Relaxed crystal structures

CdC4N2H4Cl2 (C2/m), relaxed in r2SCAN+rVV10:
{"group": "C2/m", "cell": {"a": 11.722, "b": 7.524, "c": 3.725, "beta": 94.37}, "sites": [["Cd", "2a", 0, 0, 0], ["C", "8j", 0.0912, 0.4078, 0.9104], ["N", "4g", 0, 0.3164, 0], ["H", "8j", 0.1647, 0.3332, 0.8348], ["Cl", "4i", 0.1578, 0, 0.537]]}

NaCHN4·H2O (Pmma), relaxed in r2SCAN+rVV10:
{"group": "Pmma", "cell": {"a": 6.236, "b": 5.798, "c": 5.548}, "sites": [["Na", "2a", 0, 0, 0], ["C", "2f", 0.25, 0.5, 0.006], ["O", "2e", 0.25, 0, 0.6819], ["N", "4k", 0.25, 0.31, 0.1411], ["N", "4k", 0.25, 0.3877, 0.3692], ["H", "2f", 0.25, 0.5, 0.8111], ["H", "4k", 0.25, 0.1356, 0.5757]]}

BaPb2(CO3)2F2 (R-3m), relaxed in r2SCAN+rVV10:
{"group": "R-3m", "cell": {"a": 5.149, "c": 23.158}, "sites": [["Ba", "3a", 0, 0, 0], ["Pb", "6c", 0, 0, 0.2149], ["C", "6c", 0, 0, 0.4299], ["O", "18h", 0.1442, 0.8558, 0.5691], ["F", "6c", 0, 0, 0.3106]]}

BaPb2H2(CO3)2 (R-3m), relaxed in r2SCAN+rVV10:
{"group": "R-3m", "cell": {"a": 5.24, "c": 22.857}, "sites": [["Ba", "3a", 0, 0, 0], ["Pb", "6c", 0, 0, 0.2196], ["C", "6c", 0, 0, 0.4259], ["O", "18h", 0.1417, 0.8583, 0.5735], ["H", "6c", 0, 0, 0.3058]]}
